Relaxed structures: Pm-3m CsCl(110) on P21/c La2SiO5(010)

8 cells of CsCl(110) on 3 of La2SiO5(010), with [1-13] along [10-1]; the film is strained by −0.3% and −2.1% in the plane and +0.9% along its normal. The learned potential PET-MAD placed the film on the substrate, for up to three pairs of terminations. DFT then relaxed up to 6 Å on each side of the interface, with the rest of the substrate held and the rest of the film rigid, and the same atoms of each slab alone.

The interface (56 Cl, 56 Cs, 60 La, 150 O and 30 Si atoms), relaxed in r2SCAN+rVV10:
352
Lattice="-9.9737 8.7938 0 -11.0614 -8.7938 0 0 0 51.84" pbc="T T F"
O -11.342 -5.055 6.705
O -14.304 3.738 6.705
O -7.292 3.738 6.705
O -11.243 -7.716 7.492
O -17.047 -0.986 7.502
O -10.035 -0.985 7.502
O -3.023 -0.985 7.502
La -19.175 -0.16 7.549
La -12.163 -0.16 7.549
La -5.152 -0.16 7.549
O -14.205 1.078 7.492
O -7.194 1.078 7.492
La -17.155 -3.314 7.753
La -10.143 -3.314 7.753
La -13.105 5.48 7.753
Si -11.441 -6.148 7.86
O -12.309 -2.496 7.937
O -5.297 -2.496 7.937
Si -14.403 2.646 7.86
Si -7.391 2.646 7.86
O -8.259 6.298 7.937
O -14.807 -3.371 8.29
O -7.795 -3.371 8.29
O -10.758 5.423 8.29
O -12.781 -6.171 8.858
O -10.255 -5.662 8.918
O -15.743 2.623 8.858
O -8.732 2.623 8.858
O -13.217 3.132 8.918
O -6.206 3.132 8.918
Si -13.518 -2.683 9.007
Si -6.507 -2.683 9.007
Si -9.469 6.111 9.007
La -15.876 0.142 9.185
La -8.865 0.142 9.185
La -1.853 0.142 9.185
O -18.239 0.94 9.306
O -11.228 0.94 9.306
O -4.216 0.94 9.306
O -13.724 -1.091 9.42
O -6.712 -1.091 9.42
O -9.674 7.703 9.42
La -7.965 -5.401 9.699
La -10.927 3.392 9.699
La -3.915 3.392 9.699
O -13.166 -3.58 10.307
O -6.154 -3.58 10.307
O -16.744 -3.54 10.343
O -9.732 -3.54 10.343
O -9.116 5.214 10.307
O -12.694 5.254 10.343
La -11.536 -5.396 11.065
La -14.498 3.397 11.065
La -7.487 3.397 11.065
O -11.727 -7.795 11.226
O -17.125 -1.027 11.202
O -10.114 -1.027 11.202
O -3.102 -1.027 11.202
La -19.46 0.075 11.25
La -12.448 0.075 11.25
La -5.437 0.075 11.25
O -14.689 0.999 11.226
O -7.677 0.999 11.226
Si -16.951 -2.59 11.623
Si -9.94 -2.59 11.623
Si -12.902 6.204 11.623
O -9.344 -6.223 11.678
O -12.306 2.571 11.678
O -5.294 2.571 11.678
O -13.881 -5.602 11.942
O -16.843 3.191 11.942
O -9.831 3.191 11.942
O -11.192 -3.204 12.482
O -4.18 -3.204 12.482
O -7.142 5.589 12.482
O -15.725 -2.575 12.732
O -8.713 -2.575 12.732
O -11.675 6.219 12.732
Si -8.147 -6.167 12.786
Si -11.109 2.627 12.786
Si -4.097 2.627 12.786
O -13.364 -0.994 13.149
O -6.352 -0.994 13.149
La -15.629 -0.101 13.136
La -8.617 -0.101 13.136
La -1.605 -0.101 13.136
O -9.314 7.8 13.149
O -17.923 1.05 13.194
O -10.912 1.05 13.194
O -3.9 1.05 13.194
La -13.528 -3.422 13.355
La -6.516 -3.422 13.355
La -9.478 5.372 13.355
O -11.891 -5.212 14.096
O -8.385 -5.212 14.057
O -14.853 3.582 14.096
O -11.347 3.582 14.057
O -7.841 3.582 14.096
O -4.335 3.582 14.057
La -17.033 -3.422 14.797
La -10.022 -3.422 14.797
La -12.984 5.372 14.797
O -11.456 -7.744 14.958
O -16.87 -0.994 15.003
O -9.858 -0.994 15.003
O -2.846 -0.994 15.003
La -19.135 -0.101 15.017
La -12.123 -0.101 15.017
La -5.111 -0.101 15.017
O -14.418 1.05 14.958
O -7.406 1.05 14.958
Si -11.652 -6.167 15.367
O -12.219 -2.575 15.421
O -5.208 -2.575 15.421
Si -14.614 2.627 15.367
Si -7.603 2.627 15.367
O -8.17 6.218 15.421
O -14.698 -3.204 15.671
O -7.686 -3.204 15.671
O -10.648 5.589 15.671
O -10.387 -5.59 16.232
O -13.349 3.204 16.232
O -6.337 3.204 16.232
O -12.865 -6.218 16.482
Si -13.432 -2.627 16.536
Si -6.421 -2.627 16.536
O -15.827 2.575 16.482
O -8.816 2.575 16.482
Si -9.383 6.167 16.536
O -13.629 -1.05 16.945
O -6.617 -1.05 16.945
La -15.924 0.101 16.887
La -8.912 0.101 16.887
La -1.9 0.101 16.887
O -18.189 0.994 16.9
O -11.177 0.994 16.9
O -4.165 0.994 16.9
O -9.579 7.744 16.945
La -8.051 -5.372 17.106
La -11.013 3.422 17.106
La -4.002 3.422 17.106
O -16.7 -3.582 17.846
O -13.194 -3.582 17.808
O -9.688 -3.582 17.846
O -6.182 -3.582 17.808
O -12.65 5.212 17.846
O -9.144 5.212 17.808
La -11.557 -5.372 18.548
La -14.519 3.422 18.548
La -7.507 3.422 18.548
O -17.135 -1.05 18.709
O -10.123 -1.05 18.709
O -3.111 -1.05 18.709
O -11.721 -7.8 18.754
La -19.43 0.101 18.767
La -12.418 0.101 18.767
La -5.406 0.101 18.767
O -14.683 0.994 18.754
O -7.671 0.994 18.754
Si -16.938 -2.627 19.118
Si -9.926 -2.627 19.118
Si -12.888 6.167 19.118
O -9.36 -6.218 19.172
O -12.322 2.575 19.172
O -5.31 2.575 19.172
O -13.893 -5.59 19.422
O -16.855 3.204 19.422
O -9.843 3.204 19.422
O -11.214 -3.188 19.953
O -4.188 -3.2 19.972
O -7.121 5.498 20
O -8.72 -2.584 20.226
O -15.742 -2.548 20.238
O -11.693 6.257 20.235
Si -8.13 -6.2 20.284
Si -11.108 2.621 20.278
Si -4.096 2.622 20.283
O -9.32 7.82 20.64
O -13.367 -1.002 20.681
O -6.374 -0.971 20.682
La -15.596 -0.084 20.682
La -8.604 -0.072 20.704
La -1.602 -0.039 20.66
O -17.916 1.023 20.694
O -3.92 1.061 20.724
O -10.921 1.074 20.761
La -9.52 5.445 20.825
La -13.569 -3.443 20.885
La -6.515 -3.389 20.87
O -11.845 -5.228 21.532
O -11.346 3.647 21.492
O -4.339 3.642 21.488
O -8.32 -5.273 21.594
O -14.845 3.638 21.689
La -10.092 -3.436 22.16
La -17.067 -3.418 22.267
O -8.446 3.536 22.277
La -13.055 5.46 22.296
O -11.344 -7.683 22.512
O -14.296 1.134 22.498
O -7.378 1.101 22.527
O -16.778 -0.999 22.6
O -9.861 -1.045 22.576
O -2.836 -0.877 22.554
La -19.146 -0.098 22.639
La -12.162 -0.154 22.684
La -5.168 -0.08 22.695
Si -11.602 -6.088 22.887
O -12.314 -2.662 23.03
O -5.308 -2.599 22.975
Si -14.447 2.721 22.962
O -10.733 5.765 22.974
O -8.206 6.318 22.956
O -7.838 -3.125 23.106
O -14.852 -3.25 23.19
Si -7.538 2.582 23.251
O -6.147 3.331 23.61
O -10.344 -5.375 23.676
O -13.107 3.36 23.656
La -10.523 3.29 23.822
O -12.9 -6.218 23.851
Si -9.516 6.215 23.989
Si -13.603 -2.651 24.075
Si -6.568 -2.634 24.059
O -15.626 2.565 24.091
La -7.946 -5.519 24.221
O -17.966 1.037 24.238
O -10.916 1.066 24.198
La -1.9 0.176 24.346
O -13.812 -1.078 24.424
La -15.816 0.226 24.367
O -4.078 1.009 24.444
O -6.709 -1.061 24.457
La -8.927 -0.101 24.478
O -8.403 2.191 24.59
La -3.911 3.302 24.644
O -9.701 7.73 24.552
O -9.364 5.018 25.032
O -6.57 -3.728 25.227
O -13.528 -3.61 25.354
Cl -3.057 -2.155 25.766
Cs -13.291 3.132 26.689
Cs -11.094 -3.836 26.783
Cs -7.574 6.638 26.811
Cs -5.311 0.158 27.023
Cl -5.701 3.866 27.08
Cl -9.335 -6.594 27.203
Cl -13.487 -6.52 27.152
Cl -8.478 -1.351 27.214
Cl -15.865 0.765 27.287
Cl -11.848 0.029 27.602
Cs -9.006 2.15 27.637
Cs -14.422 -2.227 27.691
Cs -0.801 -0.49 27.799
Cs -6.879 -4.436 27.876
Cl -10.319 5.063 28.047
Cs -4.258 3.375 30.233
Cs -9.936 -0.903 30.332
Cs -17.574 1.243 30.325
Cs -11.42 -6.332 30.405
Cl -12.597 -3.149 30.385
Cl -16.475 -2.032 30.422
Cl -3.181 0.074 30.356
Cl -7.031 1.287 30.359
Cl -14.794 3.595 30.398
Cs -13.655 0.346 30.463
Cl -8.734 -4.154 30.594
Cl -10.881 2.395 30.648
Cs -8.125 4.63 30.597
Cl -9.196 7.931 30.602
Cs -6.005 -1.902 30.664
Cs -12.054 5.617 30.672
Cl -9.533 -6.936 33.397
Cl -13.409 -5.837 33.397
Cs -6.768 -4.738 33.397
Cs -10.644 -3.638 33.397
Cs -14.52 -2.539 33.397
Cl -4.003 -2.539 33.397
Cs -18.396 -1.44 33.397
Cl -7.879 -1.44 33.397
Cl -11.755 -0.341 33.397
Cs -1.237 -0.341 33.397
Cl -15.631 0.758 33.397
Cs -5.113 0.759 33.397
Cs -8.989 1.858 33.397
Cs -12.866 2.957 33.397
Cl -6.224 4.056 33.397
Cl -10.1 5.155 33.397
Cs -11.471 -6.386 36.315
Cl -8.706 -4.188 36.315
Cl -12.582 -3.089 36.315
Cl -16.458 -1.99 36.315
Cs -5.941 -1.99 36.315
Cs -9.817 -0.89 36.315
Cs -13.693 0.209 36.315
Cl -3.175 0.209 36.315
Cs -17.569 1.308 36.315
Cl -7.051 1.308 36.315
Cl -10.927 2.407 36.315
Cl -14.804 3.507 36.315
Cs -4.286 3.507 36.315
Cs -8.162 4.606 36.315
Cs -12.038 5.705 36.315
Cl -9.273 7.904 36.315
Cl -9.533 -6.936 39.233
Cl -13.409 -5.837 39.233
Cs -6.768 -4.738 39.233
Cs -10.644 -3.638 39.233
Cs -14.52 -2.539 39.233
Cl -4.003 -2.539 39.233
Cs -18.396 -1.44 39.233
Cl -7.879 -1.44 39.233
Cl -11.755 -0.341 39.233
Cs -1.237 -0.341 39.233
Cl -15.631 0.758 39.233
Cs -5.113 0.759 39.233
Cs -8.989 1.858 39.233
Cs -12.866 2.957 39.233
Cl -6.224 4.056 39.233
Cl -10.1 5.155 39.233
Cs -11.463 -6.379 42.167
Cl -8.706 -4.184 42.187
Cl -12.582 -3.085 42.187
Cl -16.458 -1.986 42.187
Cs -5.932 -1.982 42.167
Cs -9.809 -0.883 42.167
Cs -13.685 0.216 42.167
Cl -3.175 0.213 42.187
Cs -17.561 1.315 42.167
Cl -7.052 1.312 42.187
Cl -10.928 2.411 42.187
Cl -14.804 3.51 42.187
Cs -4.278 3.514 42.167
Cs -8.154 4.613 42.167
Cs -12.03 5.712 42.167
Cl -9.273 7.907 42.187
Cl -9.531 -6.938 45.056
Cl -13.407 -5.839 45.056
Cs -6.764 -4.737 45.078
Cs -10.64 -3.638 45.078
Cs -14.516 -2.539 45.078
Cl -4 -2.541 45.056
Cs -18.392 -1.44 45.078
Cl -7.876 -1.442 45.056
Cl -11.752 -0.343 45.056
Cs -1.233 -0.341 45.078
Cl -15.628 0.756 45.056
Cs -5.109 0.759 45.078
Cs -8.986 1.858 45.078
Cs -12.862 2.957 45.078
Cl -6.222 4.054 45.056
Cl -10.098 5.153 45.056

The strained slab of Pm-3m CsCl(110) alone (56 Cl and 56 Cs atoms), relaxed in r2SCAN+rVV10:
112
Lattice="-9.9737 8.7938 0 -11.0614 -8.7938 0 0 0 30.72" pbc="T T F"
Cl -9.528 -6.934 6.615
Cl -13.408 -5.833 6.621
Cs -6.756 -4.736 6.598
Cs -10.639 -3.634 6.602
Cs -14.508 -2.532 6.6
Cl -4 -2.538 6.615
Cs -18.394 -1.44 6.592
Cl -7.878 -1.442 6.609
Cl -11.755 -0.332 6.625
Cs -1.231 -0.328 6.6
Cl -15.626 0.759 6.614
Cs -5.11 0.759 6.588
Cs -8.99 1.868 6.601
Cs -12.863 2.962 6.603
Cl -6.223 4.057 6.613
Cl -10.097 5.166 6.613
Cs -11.47 -6.377 9.51
Cl -8.703 -4.182 9.499
Cl -12.579 -3.082 9.496
Cl -16.457 -1.982 9.488
Cs -5.939 -1.99 9.502
Cs -9.817 -0.89 9.509
Cs -13.692 0.214 9.508
Cl -3.17 0.211 9.488
Cs -17.57 1.311 9.504
Cl -7.053 1.308 9.492
Cl -10.923 2.415 9.498
Cl -14.809 3.506 9.496
Cs -4.292 3.516 9.508
Cs -8.156 4.613 9.501
Cs -12.041 5.708 9.506
Cl -9.275 7.908 9.493
Cl -9.533 -6.929 12.45
Cl -13.409 -5.83 12.45
Cs -6.767 -4.731 12.45
Cs -10.643 -3.631 12.45
Cs -14.52 -2.532 12.45
Cl -4.002 -2.532 12.45
Cs -18.396 -1.433 12.45
Cl -7.878 -1.433 12.45
Cl -11.754 -0.334 12.45
Cs -1.237 -0.334 12.45
Cl -15.63 0.766 12.45
Cs -5.113 0.766 12.45
Cs -8.989 1.865 12.45
Cs -12.865 2.964 12.45
Cl -6.223 4.063 12.45
Cl -10.1 5.162 12.45
Cs -11.471 -6.379 15.368
Cl -8.705 -4.181 15.368
Cl -12.581 -3.082 15.368
Cl -16.458 -1.983 15.368
Cs -5.94 -1.983 15.368
Cs -9.816 -0.883 15.368
Cs -13.692 0.216 15.368
Cl -3.175 0.216 15.368
Cs -17.568 1.315 15.368
Cl -7.051 1.315 15.368
Cl -10.927 2.414 15.368
Cl -14.803 3.514 15.368
Cs -4.285 3.514 15.368
Cs -8.162 4.613 15.368
Cs -12.038 5.712 15.368
Cl -9.272 7.911 15.368
Cl -9.533 -6.929 18.287
Cl -13.409 -5.83 18.287
Cs -6.767 -4.731 18.287
Cs -10.643 -3.631 18.287
Cs -14.52 -2.532 18.287
Cl -4.002 -2.532 18.287
Cs -18.396 -1.433 18.287
Cl -7.878 -1.433 18.287
Cl -11.754 -0.334 18.287
Cs -1.237 -0.334 18.287
Cl -15.63 0.766 18.287
Cs -5.113 0.766 18.287
Cs -8.989 1.865 18.287
Cs -12.865 2.964 18.287
Cl -6.223 4.063 18.287
Cl -10.1 5.162 18.287
Cs -11.463 -6.372 21.22
Cl -8.706 -4.177 21.241
Cl -12.582 -3.078 21.241
Cl -16.458 -1.979 21.241
Cs -5.932 -1.975 21.22
Cs -9.808 -0.876 21.22
Cs -13.684 0.223 21.22
Cl -3.175 0.22 21.241
Cs -17.56 1.322 21.22
Cl -7.051 1.319 21.241
Cl -10.927 2.418 21.241
Cl -14.803 3.518 21.241
Cs -4.277 3.521 21.22
Cs -8.153 4.62 21.22
Cs -12.029 5.719 21.22
Cl -9.273 7.915 21.241
Cl -9.53 -6.931 24.11
Cl -13.406 -5.832 24.11
Cs -6.763 -4.73 24.132
Cs -10.639 -3.631 24.132
Cs -14.516 -2.532 24.132
Cl -3.999 -2.534 24.11
Cs -18.392 -1.433 24.132
Cl -7.876 -1.435 24.11
Cl -11.752 -0.336 24.11
Cs -1.233 -0.333 24.132
Cl -15.628 0.763 24.11
Cs -5.109 0.766 24.132
Cs -8.985 1.865 24.132
Cs -12.861 2.964 24.132
Cl -6.221 4.061 24.11
Cl -10.097 5.16 24.11
